Relaxed structures: Zr2CoPt

In Zr2CoPt, a fraction x of the Co atoms was replaced by Ni. Every composition used one cell of 8 atoms with 2 of these sites, and the atoms and the lattice relaxed.

Zr2CoPt (Pmc21), relaxed in PBEsol (our DFT code):
{"group": "Pmc2_1", "cell": {"a": 4.215, "b": 5.307, "c": 6.185}, "sites": [["Co", "2a", 0, 0.4155, 0.6287], ["Pt", "2b", 0.5, 0.1, 0.7129], ["Zr", "2a", 0, 0.1322, 0.0005], ["Zr", "2b", 0.5, 0.3989, 0.3509]]}

Zr2CoPt (Pmc21), relaxed in SG4 (VASP):
{"group": "Pmc2_1", "cell": {"a": 4.226, "b": 5.308, "c": 6.17}, "sites": [["Co", "2a", 0, 0.4132, 0.6284], ["Pt", "2b", 0.5, 0.1001, 0.7132], ["Zr", "2a", 0, 0.1314, 0.0008], ["Zr", "2b", 0.5, 0.399, 0.3507]]}

Zr2CoPt (Pmc21), relaxed in HSE06 (our DFT code):
{"group": "Pmc2_1", "cell": {"a": 4.284, "b": 5.396, "c": 6.057}, "sites": [["Co", "2a", 0, 0.4241, 0.6252], ["Pt", "2b", 0.5, 0.0981, 0.7135], ["Zr", "2a", 0, 0.1304, 0.0033], ["Zr", "2b", 0.5, 0.4053, 0.351]]}

Zr2CoPt (Pmc21), relaxed in HSE03 (our DFT code):
{"group": "Pmc2_1", "cell": {"a": 4.275, "b": 5.395, "c": 6.083}, "sites": [["Co", "2a", 0, 0.4235, 0.6256], ["Pt", "2b", 0.5, 0.0984, 0.7134], ["Zr", "2a", 0, 0.1307, 0.0029], ["Zr", "2b", 0.5, 0.4046, 0.3511]]}

Zr4CoNiPt2 (Pm), relaxed in PBEsol (our DFT code):
{"group": "Pm", "cell": {"a": 5.311, "b": 4.203, "c": 6.239, "beta": 90.31}, "sites": [["Co", "1a", 0.5852, 0, 0.1291], ["Ni", "1a", 0.4053, 0, 0.6276], ["Pt", "1b", 0.1047, 0.5, 0.7108], ["Pt", "1b", 0.9001, 0.5, 0.2162], ["Zr", "1a", 0.1288, 0, 0], ["Zr", "1a", 0.8738, 0, 0.4988], ["Zr", "1b", 0.3984, 0.5, 0.3469], ["Zr", "1b", 0.6039, 0.5, 0.8565]]}

Zr4CoNiPt2 (Pm), relaxed in SG4 (VASP):
{"group": "Pm", "cell": {"a": 5.315, "b": 4.214, "c": 6.223, "beta": 90.28}, "sites": [["Co", "1a", 0.5872, 0, 0.1292], ["Ni", "1a", 0.4036, 0, 0.6273], ["Pt", "1b", 0.1049, 0.5, 0.711], ["Pt", "1b", 0.8999, 0.5, 0.2165], ["Zr", "1a", 0.1278, 0, 0.0003], ["Zr", "1a", 0.8744, 0, 0.4991], ["Zr", "1b", 0.3983, 0.5, 0.3465], ["Zr", "1b", 0.6039, 0.5, 0.8561]]}

Zr4CoNiPt2 (Pm), relaxed in HSE06 (our DFT code):
{"group": "Pm", "cell": {"a": 5.389, "b": 4.254, "c": 6.163, "beta": 90.07}, "sites": [["Co", "1a", 0.5827, 0, 0.1287], ["Ni", "1a", 0.4072, 0, 0.6237], ["Pt", "1b", 0.1031, 0.5, 0.7106], ["Pt", "1b", 0.9015, 0.5, 0.2174], ["Zr", "1a", 0.1291, 0, 0.0005], ["Zr", "1a", 0.8757, 0, 0.5006], ["Zr", "1b", 0.4016, 0.5, 0.3451], ["Zr", "1b", 0.5989, 0.5, 0.8595]]}

Zr4CoNiPt2 (Pm), relaxed in HSE03 (our DFT code):
{"group": "Pm", "cell": {"a": 5.382, "b": 4.246, "c": 6.195, "beta": 90.03}, "sites": [["Co", "1a", 0.5827, 0, 0.1286], ["Ni", "1a", 0.407, 0, 0.6241], ["Pt", "1b", 0.1037, 0.5, 0.7107], ["Pt", "1b", 0.9009, 0.5, 0.2173], ["Zr", "1a", 0.1294, 0, 0.0003], ["Zr", "1a", 0.8754, 0, 0.5], ["Zr", "1b", 0.4008, 0.5, 0.3454], ["Zr", "1b", 0.6, 0.5, 0.8595]]}

Zr2NiPt (Pmc21), relaxed in PBEsol (our DFT code):
{"group": "Pmc2_1", "cell": {"a": 4.204, "b": 5.279, "c": 6.321}, "sites": [["Ni", "2a", 0, 0.4051, 0.6287], ["Pt", "2b", 0.5, 0.1053, 0.7141], ["Zr", "2a", 0, 0.1209, 0.9973], ["Zr", "2b", 0.5, 0.3951, 0.3529]]}

Zr2NiPt (Pmc21), relaxed in SG4 (VASP):
{"group": "Pmc2_1", "cell": {"a": 4.212, "b": 5.289, "c": 6.305}, "sites": [["Ni", "2a", 0, 0.4039, 0.6289], ["Pt", "2b", 0.5, 0.1057, 0.7142], ["Zr", "2a", 0, 0.1198, 0.9975], ["Zr", "2b", 0.5, 0.395, 0.3524]]}

Zr2NiPt (Pmc21), relaxed in HSE06 (our DFT code):
{"group": "Pmc2_1", "cell": {"a": 4.26, "b": 5.329, "c": 6.286}, "sites": [["Ni", "2a", 0, 0.4072, 0.628], ["Pt", "2b", 0.5, 0.1037, 0.7144], ["Zr", "2a", 0, 0.116, 0.9956], ["Zr", "2b", 0.5, 0.3997, 0.3549]]}

Zr2NiPt (Pmc21), relaxed in HSE03 (our DFT code):
{"group": "Pmc2_1", "cell": {"a": 4.254, "b": 5.328, "c": 6.306}, "sites": [["Ni", "2a", 0, 0.4075, 0.628], ["Pt", "2b", 0.5, 0.1042, 0.7144], ["Zr", "2a", 0, 0.1168, 0.9959], ["Zr", "2b", 0.5, 0.3986, 0.3547]]}
